Relaxed structures from a DFT study of Ir(CH3C(O)CC(CH3)O)(C2H4)2 adsorbed on Ir(211)

They can include metastable forms and reference structures, such as a clean host or a free molecule. Learned potentials proposed many of the starting structures, and made any amorphous part.

A slab (C9H14Ir121O2), relaxed in rev-vdW-DF2 with the first 60 atoms held:
146
Lattice="13.643 0 0 -2.7286 13.3674 0 0 0 25" pbc="T T F"
Ir 6.822 0 6
Ir -0.273 1.337 6
Ir 6.276 2.674 6
Ir -0.819 4.01 6
Ir 5.73 5.347 6
Ir -1.364 6.684 6
Ir 5.184 8.02 6
Ir -1.91 9.357 6
Ir 4.639 10.694 6
Ir -2.456 12.031 6
Ir 2.183 0.446 6.788
Ir 8.732 1.782 6.788
Ir 1.637 3.119 6.788
Ir 8.186 4.456 6.788
Ir 1.091 5.792 6.788
Ir 7.64 7.129 6.788
Ir 0.546 8.466 6.788
Ir 7.094 9.803 6.788
Ir 0 11.139 6.788
Ir 6.549 12.476 6.788
Ir 11.187 0.891 7.575
Ir 4.093 2.228 7.575
Ir 10.642 3.565 7.575
Ir 3.547 4.901 7.575
Ir 10.096 6.238 7.575
Ir 3.002 7.575 7.575
Ir 9.55 8.912 7.575
Ir 2.456 10.248 7.575
Ir 9.004 11.585 7.575
Ir 1.91 12.922 7.575
Ir 0 0 8.363
Ir 6.549 1.337 8.363
Ir -0.546 2.674 8.363
Ir 6.003 4.01 8.363
Ir -1.091 5.347 8.363
Ir 5.457 6.684 8.363
Ir -1.637 8.02 8.363
Ir 4.912 9.357 8.363
Ir -2.183 10.694 8.363
Ir 4.366 12.031 8.363
Ir 9.004 0.446 9.151
Ir 1.91 1.782 9.151
Ir 8.459 3.119 9.151
Ir 1.364 4.456 9.151
Ir 7.913 5.792 9.151
Ir 0.819 7.129 9.151
Ir 7.367 8.466 9.151
Ir 0.273 9.803 9.151
Ir 6.822 11.139 9.151
Ir -0.273 12.476 9.151
Ir 4.366 0.891 9.938
Ir 10.914 2.228 9.938
Ir 3.82 3.565 9.938
Ir 10.369 4.901 9.938
Ir 3.274 6.238 9.938
Ir 9.823 7.575 9.938
Ir 2.729 8.912 9.938
Ir 9.277 10.248 9.938
Ir 2.183 11.585 9.938
Ir 8.732 12.922 9.938
Ir 13.341 1.333 10.715
Ir 6.253 2.669 10.717
Ir 12.798 4.003 10.712
Ir 5.705 5.345 10.719
Ir 12.256 6.68 10.716
Ir 5.16 8.016 10.72
Ir 11.71 9.352 10.726
Ir 4.617 10.691 10.725
Ir 11.159 12.036 10.714
Ir 4.071 13.36 10.721
Ir 1.6 3.111 11.45
Ir 2.152 0.436 11.455
Ir 8.697 1.775 11.457
Ir 8.151 4.454 11.455
Ir 1.06 5.791 11.456
Ir 7.614 7.129 11.46
Ir 0.504 8.473 11.495
Ir 7.069 9.794 11.461
Ir -0.042 11.122 11.486
Ir 6.523 12.467 11.458
Ir 11.19 0.894 12.276
Ir 4.099 2.225 12.251
Ir 10.644 3.591 12.284
Ir 3.55 4.91 12.251
Ir 10.093 6.255 12.27
Ir 3.011 7.591 12.276
Ir 9.555 8.917 12.264
Ir 2.446 10.239 12.282
Ir 9.011 11.571 12.28
Ir 1.911 12.91 12.26
Ir 13.64 0.002 13.129
Ir 6.544 1.335 13.143
Ir 13.095 2.678 13.134
Ir 5.981 3.995 13.141
Ir -1.074 5.351 13.104
Ir 4.918 9.357 13.132
Ir 11.446 10.712 13.14
Ir 4.334 12.036 13.149
Ir 5.47 6.694 13.153
Ir -1.626 8.031 13.154
Ir 8.972 0.436 13.776
Ir 1.884 1.785 13.779
Ir 8.43 3.132 13.773
Ir 1.344 4.445 13.781
Ir 7.855 5.766 13.771
Ir 0.827 7.092 13.783
Ir 7.367 8.463 13.789
Ir 6.783 11.142 13.774
Ir -0.303 12.523 13.784
Ir 0.214 9.763 14.034
Ir 4.279 0.907 14.496
Ir 10.796 2.207 14.5
Ir 3.721 3.545 14.495
Ir 10.318 4.867 14.537
Ir 3.206 6.176 14.495
Ir 9.756 7.511 14.545
Ir 2.707 8.859 14.533
Ir 2.091 11.585 14.534
Ir 8.615 12.934 14.496
Ir 9.172 10.274 14.593
Ir 11.485 9.303 15.472
C 0.764 10.689 15.907
H -0.878 7.056 16.1
H 11.009 5.421 16.208
C 10.644 6.554 16.226
C -0.338 11.527 16.447
C 11.821 7.443 16.512
O 2.271 8.951 16.524
O -1.508 11.039 16.524
C 9.116 10.553 16.691
H 1.882 0.191 16.942
C 1.402 9.821 16.875
H 9.416 11.583 16.937
H 9.867 6.545 17.005
H 8.072 10.37 16.989
C 10.098 9.53 17.138
H 0.906 13.193 17.063
C -0.106 12.797 17.224
H 9.621 8.577 17.386
H 11.925 7.681 17.583
H 10.772 9.85 17.945
C 1.09 9.876 18.341
H -0.252 12.577 18.296
H 0.003 9.843 18.51
H 1.465 10.816 18.775
H 1.572 9.034 18.852

A slab (C9H14Ir121O2), relaxed in rev-vdW-DF2 with the first 60 atoms held:
146
Lattice="13.643 0 0 -2.7286 13.3674 0 0 0 25" pbc="T T F"
Ir 6.822 0 6
Ir -0.273 1.337 6
Ir 6.276 2.674 6
Ir -0.819 4.01 6
Ir 5.73 5.347 6
Ir -1.364 6.684 6
Ir 5.184 8.02 6
Ir -1.91 9.357 6
Ir 4.639 10.694 6
Ir -2.456 12.031 6
Ir 2.183 0.446 6.788
Ir 8.732 1.782 6.788
Ir 1.637 3.119 6.788
Ir 8.186 4.456 6.788
Ir 1.091 5.792 6.788
Ir 7.64 7.129 6.788
Ir 0.546 8.466 6.788
Ir 7.094 9.803 6.788
Ir 0 11.139 6.788
Ir 6.549 12.476 6.788
Ir 11.187 0.891 7.575
Ir 4.093 2.228 7.575
Ir 10.642 3.565 7.575
Ir 3.547 4.901 7.575
Ir 10.096 6.238 7.575
Ir 3.002 7.575 7.575
Ir 9.55 8.912 7.575
Ir 2.456 10.248 7.575
Ir 9.004 11.585 7.575
Ir 1.91 12.922 7.575
Ir 0 0 8.363
Ir 6.549 1.337 8.363
Ir -0.546 2.674 8.363
Ir 6.003 4.01 8.363
Ir -1.091 5.347 8.363
Ir 5.457 6.684 8.363
Ir -1.637 8.02 8.363
Ir 4.912 9.357 8.363
Ir -2.183 10.694 8.363
Ir 4.366 12.031 8.363
Ir 9.004 0.446 9.151
Ir 1.91 1.782 9.151
Ir 8.459 3.119 9.151
Ir 1.364 4.456 9.151
Ir 7.913 5.792 9.151
Ir 0.819 7.129 9.151
Ir 7.367 8.466 9.151
Ir 0.273 9.803 9.151
Ir 6.822 11.139 9.151
Ir -0.273 12.476 9.151
Ir 4.366 0.891 9.938
Ir 10.914 2.228 9.938
Ir 3.82 3.565 9.938
Ir 10.369 4.901 9.938
Ir 3.274 6.238 9.938
Ir 9.823 7.575 9.938
Ir 2.729 8.912 9.938
Ir 9.277 10.248 9.938
Ir 2.183 11.585 9.938
Ir 8.732 12.922 9.938
Ir 13.349 1.333 10.73
Ir 6.254 2.671 10.723
Ir 12.798 4.008 10.727
Ir 5.708 5.341 10.72
Ir 12.25 6.68 10.715
Ir 5.161 8.017 10.717
Ir 11.709 9.353 10.712
Ir 4.613 10.694 10.72
Ir 11.164 12.029 10.725
Ir 4.068 13.363 10.719
Ir 1.058 5.788 11.449
Ir 0.507 8.462 11.448
Ir 2.147 0.455 11.491
Ir 8.702 1.778 11.46
Ir 1.594 3.101 11.494
Ir 8.159 4.447 11.454
Ir 7.601 7.123 11.454
Ir 7.057 9.804 11.455
Ir -0.032 11.141 11.455
Ir 6.52 12.476 11.457
Ir 11.187 0.901 12.25
Ir 3.004 7.578 12.249
Ir 4.081 2.224 12.278
Ir 10.648 3.556 12.285
Ir 3.548 4.893 12.258
Ir 10.099 6.232 12.267
Ir 9.557 8.918 12.254
Ir 2.457 10.261 12.253
Ir 9.007 11.603 12.271
Ir 1.919 12.944 12.279
Ir 6.551 1.338 13.139
Ir 5.98 4.019 13.145
Ir 12.545 5.349 13.133
Ir 5.448 6.682 13.142
Ir 11.995 8.024 13.134
Ir 4.889 9.35 13.132
Ir -2.18 10.694 13.131
Ir 4.377 12.042 13.147
Ir 0.019 0.004 13.157
Ir 13.081 2.669 13.19
Ir 8.998 0.45 13.784
Ir 8.418 3.127 13.774
Ir 1.322 4.518 13.769
Ir 7.877 5.789 13.774
Ir 0.789 7.138 13.778
Ir 7.331 8.474 13.772
Ir 0.246 9.795 13.779
Ir 6.795 11.126 13.779
Ir -0.266 12.447 13.783
Ir 1.866 1.751 14.052
Ir 4.349 0.838 14.535
Ir 3.73 3.601 14.523
Ir 10.245 4.925 14.498
Ir 3.182 6.264 14.492
Ir 9.699 7.565 14.497
Ir 2.625 8.898 14.495
Ir 9.164 10.208 14.494
Ir 2.111 11.527 14.497
Ir 8.649 12.901 14.505
Ir 10.81 2.242 14.595
Ir 13.189 1.21 15.523
C 2.383 2.724 15.893
H -2.409 11.901 15.9
O 4.079 1.155 16.527
O 0.101 3.094 16.477
C 1.281 3.542 16.465
C 10.806 12.647 16.573
C 10.715 2.466 16.687
H 1.784 0.256 16.831
C 3.327 2.159 16.836
H 0.76 5.569 16.892
H 9.671 2.259 16.965
H 10.995 3.494 16.963
C 0.73 0.278 17.108
C 11.703 1.451 17.125
H 2.503 5.225 17.11
H 9.921 12.32 17.122
C 1.489 4.822 17.236
H 11.24 0.478 17.334
H 12.34 1.773 17.961
H 0.497 0.739 18.071
C 3.442 2.604 18.267
H 3.781 3.648 18.33
H 1.287 4.63 18.303
H 4.169 1.964 18.778
H 2.472 2.535 18.783

A slab (C9H14Ir121O2), relaxed in rev-vdW-DF2 with the first 60 atoms held:
146
Lattice="13.643 0 0 -2.7286 13.3674 0 0 0 25" pbc="T T F"
Ir 6.822 0 6
Ir -0.273 1.337 6
Ir 6.276 2.674 6
Ir -0.819 4.01 6
Ir 5.73 5.347 6
Ir -1.364 6.684 6
Ir 5.184 8.02 6
Ir -1.91 9.357 6
Ir 4.639 10.694 6
Ir -2.456 12.031 6
Ir 2.183 0.446 6.788
Ir 8.732 1.782 6.788
Ir 1.637 3.119 6.788
Ir 8.186 4.456 6.788
Ir 1.091 5.792 6.788
Ir 7.64 7.129 6.788
Ir 0.546 8.466 6.788
Ir 7.094 9.803 6.788
Ir 0 11.139 6.788
Ir 6.549 12.476 6.788
Ir 11.187 0.891 7.575
Ir 4.093 2.228 7.575
Ir 10.642 3.565 7.575
Ir 3.547 4.901 7.575
Ir 10.096 6.238 7.575
Ir 3.002 7.575 7.575
Ir 9.55 8.912 7.575
Ir 2.456 10.248 7.575
Ir 9.004 11.585 7.575
Ir 1.91 12.922 7.575
Ir 0 0 8.363
Ir 6.549 1.337 8.363
Ir -0.546 2.674 8.363
Ir 6.003 4.01 8.363
Ir -1.091 5.347 8.363
Ir 5.457 6.684 8.363
Ir -1.637 8.02 8.363
Ir 4.912 9.357 8.363
Ir -2.183 10.694 8.363
Ir 4.366 12.031 8.363
Ir 9.004 0.446 9.151
Ir 1.91 1.782 9.151
Ir 8.459 3.119 9.151
Ir 1.364 4.456 9.151
Ir 7.913 5.792 9.151
Ir 0.819 7.129 9.151
Ir 7.367 8.466 9.151
Ir 0.273 9.803 9.151
Ir 6.822 11.139 9.151
Ir -0.273 12.476 9.151
Ir 4.366 0.891 9.938
Ir 10.914 2.228 9.938
Ir 3.82 3.565 9.938
Ir 10.369 4.901 9.938
Ir 3.274 6.238 9.938
Ir 9.823 7.575 9.938
Ir 2.729 8.912 9.938
Ir 9.277 10.248 9.938
Ir 2.183 11.585 9.938
Ir 8.732 12.922 9.938
Ir 13.35 1.335 10.717
Ir 6.252 2.665 10.713
Ir 12.8 4.008 10.724
Ir 5.707 5.335 10.713
Ir 12.255 6.679 10.723
Ir 5.156 8.017 10.724
Ir 11.718 9.353 10.715
Ir 4.61 10.687 10.731
Ir 11.167 12.024 10.718
Ir 4.064 13.362 10.716
Ir 2.152 0.445 11.454
Ir 8.696 1.774 11.454
Ir 1.595 3.13 11.49
Ir 8.148 4.449 11.46
Ir 1.059 5.779 11.492
Ir 7.594 7.122 11.47
Ir 0.52 8.457 11.456
Ir 7.048 9.79 11.475
Ir -0.029 11.13 11.459
Ir 6.513 12.469 11.455
Ir 2.994 7.583 12.248
Ir 11.192 0.893 12.257
Ir 4.096 2.247 12.262
Ir 10.646 3.566 12.261
Ir 3.545 4.916 12.261
Ir 10.103 6.241 12.263
Ir 9.543 8.911 12.261
Ir 2.467 10.235 12.284
Ir 9.014 11.585 12.26
Ir 1.916 12.923 12.271
Ir 6.548 1.338 13.14
Ir 13.071 2.655 13.124
Ir 6.013 4.009 13.116
Ir 12.546 5.355 13.136
Ir 11.437 10.696 13.132
Ir 4.367 12.026 13.132
Ir -2.729 13.366 13.144
Ir 5.459 6.679 13.155
Ir 12 8.028 13.153
Ir 4.906 9.353 13.206
Ir 8.985 0.445 13.782
Ir 1.895 1.773 13.775
Ir 8.444 3.111 13.786
Ir 7.912 5.776 13.793
Ir 0.799 7.149 13.777
Ir 7.338 8.433 13.835
Ir 0.244 9.804 13.775
Ir 6.821 11.16 13.779
Ir -0.301 12.47 13.778
Ir 1.321 4.422 13.874
Ir 4.262 0.874 14.497
Ir 10.814 2.208 14.507
Ir 3.793 3.533 14.537
Ir 10.276 4.875 14.508
Ir 3.2 6.219 14.502
Ir 9.734 7.552 14.509
Ir 9.177 10.222 14.504
Ir 2.069 11.599 14.498
Ir 8.638 12.911 14.504
Ir 2.631 8.917 14.593
Ir 5.007 7.938 15.525
H 6.032 10.543 15.877
O 1.117 4.347 15.995
C 3.428 4.927 16.116
O 5.475 6.071 16.643
C 5.577 9.818 16.565
C 2.172 4.5 16.702
H 7.392 8.648 16.742
C 2.385 8.925 16.692
C 4.708 5.077 16.821
H 1.385 8.511 16.891
C 3.518 8.073 17.14
C 6.353 8.756 17.059
H 2.434 9.964 17.051
H 4.726 10.22 17.115
H 3.209 7.041 17.326
H 6.253 3.737 17.415
C 5.241 4.015 17.748
H 4.612 3.119 17.761
H 6.102 8.26 17.999
H 4.068 8.46 18.009
C 1.997 4.265 18.175
H 2.315 3.237 18.417
H 0.937 4.362 18.44
H 5.333 4.431 18.765
H 2.605 4.957 18.773

A slab (C9H14Ir121O2), relaxed in rev-vdW-DF2 with the first 60 atoms held:
146
Lattice="13.643 0 0 -2.7286 13.3674 0 0 0 25" pbc="T T F"
Ir 6.822 0 6
Ir -0.273 1.337 6
Ir 6.276 2.674 6
Ir -0.819 4.01 6
Ir 5.73 5.347 6
Ir -1.364 6.684 6
Ir 5.184 8.02 6
Ir -1.91 9.357 6
Ir 4.639 10.694 6
Ir -2.456 12.031 6
Ir 2.183 0.446 6.788
Ir 8.732 1.782 6.788
Ir 1.637 3.119 6.788
Ir 8.186 4.456 6.788
Ir 1.091 5.792 6.788
Ir 7.64 7.129 6.788
Ir 0.546 8.466 6.788
Ir 7.094 9.803 6.788
Ir 0 11.139 6.788
Ir 6.549 12.476 6.788
Ir 11.187 0.891 7.575
Ir 4.093 2.228 7.575
Ir 10.642 3.565 7.575
Ir 3.547 4.901 7.575
Ir 10.096 6.238 7.575
Ir 3.002 7.575 7.575
Ir 9.55 8.912 7.575
Ir 2.456 10.248 7.575
Ir 9.004 11.585 7.575
Ir 1.91 12.922 7.575
Ir 0 0 8.363
Ir 6.549 1.337 8.363
Ir -0.546 2.674 8.363
Ir 6.003 4.01 8.363
Ir -1.091 5.347 8.363
Ir 5.457 6.684 8.363
Ir -1.637 8.02 8.363
Ir 4.912 9.357 8.363
Ir -2.183 10.694 8.363
Ir 4.366 12.031 8.363
Ir 9.004 0.446 9.151
Ir 1.91 1.782 9.151
Ir 8.459 3.119 9.151
Ir 1.364 4.456 9.151
Ir 7.913 5.792 9.151
Ir 0.819 7.129 9.151
Ir 7.367 8.466 9.151
Ir 0.273 9.803 9.151
Ir 6.822 11.139 9.151
Ir -0.273 12.476 9.151
Ir 4.366 0.891 9.938
Ir 10.914 2.228 9.938
Ir 3.82 3.565 9.938
Ir 10.369 4.901 9.938
Ir 3.274 6.238 9.938
Ir 9.823 7.575 9.938
Ir 2.729 8.912 9.938
Ir 9.277 10.248 9.938
Ir 2.183 11.585 9.938
Ir 8.732 12.922 9.938
Ir 13.349 1.333 10.729
Ir 6.256 2.672 10.723
Ir 12.798 4.007 10.728
Ir 5.709 5.341 10.721
Ir 12.25 6.681 10.714
Ir 5.161 8.017 10.717
Ir 11.709 9.354 10.713
Ir 4.612 10.694 10.719
Ir 11.164 12.03 10.725
Ir 4.067 13.362 10.718
Ir 0.508 8.462 11.448
Ir 2.146 0.456 11.488
Ir 8.699 1.777 11.462
Ir 1.597 3.101 11.499
Ir 8.161 4.448 11.452
Ir 1.057 5.786 11.456
Ir 7.602 7.124 11.454
Ir 7.056 9.802 11.455
Ir -0.031 11.143 11.456
Ir 6.519 12.476 11.458
Ir 11.184 0.901 12.249
Ir 3.005 7.577 12.25
Ir 4.085 2.228 12.266
Ir 10.648 3.556 12.285
Ir 3.559 4.898 12.259
Ir 10.098 6.233 12.267
Ir 9.557 8.918 12.255
Ir 2.458 10.261 12.253
Ir 9.005 11.602 12.27
Ir 1.919 12.95 12.282
Ir 6.542 1.337 13.145
Ir 5.989 4.019 13.145
Ir 12.54 5.351 13.13
Ir 5.449 6.681 13.142
Ir 11.996 8.027 13.135
Ir 4.888 9.349 13.132
Ir -2.179 10.698 13.13
Ir 4.376 12.041 13.146
Ir 0.017 0.002 13.162
Ir 13.075 2.672 13.191
Ir 8.995 0.448 13.784
Ir 8.422 3.126 13.773
Ir 1.321 4.525 13.769
Ir 7.879 5.789 13.775
Ir 0.786 7.142 13.779
Ir 7.334 8.475 13.773
Ir 0.246 9.797 13.778
Ir 6.793 11.124 13.779
Ir -0.258 12.46 13.782
Ir 1.84 1.759 14.043
Ir 4.347 0.835 14.55
Ir 3.724 3.581 14.541
Ir 10.246 4.923 14.5
Ir 3.179 6.267 14.492
Ir 9.702 7.564 14.498
Ir 2.626 8.898 14.495
Ir 9.166 10.211 14.495
Ir 2.11 11.528 14.499
Ir 8.649 12.893 14.504
Ir 10.812 2.237 14.596
Ir 13.192 1.198 15.517
C 2.278 2.807 15.826
H -2.246 11.953 15.902
O 4.065 1.3 16.473
O 0.025 3.064 16.503
C 1.185 3.569 16.457
C 3.538 2.533 16.55
C 10.938 12.673 16.584
C 10.692 2.373 16.694
H 1.854 0.421 16.841
H 2.221 5.424 16.938
H 9.645 2.157 16.954
H 10.97 3.39 17.01
C 0.801 0.352 17.115
C 11.675 1.342 17.105
H 0.443 5.443 17.128
H 10.07 12.3 17.131
H 11.213 0.357 17.256
C 1.349 4.835 17.253
H 3.884 4.359 17.692
C 4.025 3.277 17.766
H 5.097 3.069 17.877
H 12.292 1.623 17.971
H 0.528 0.813 18.067
H 1.446 4.58 18.322
H 3.514 2.904 18.672
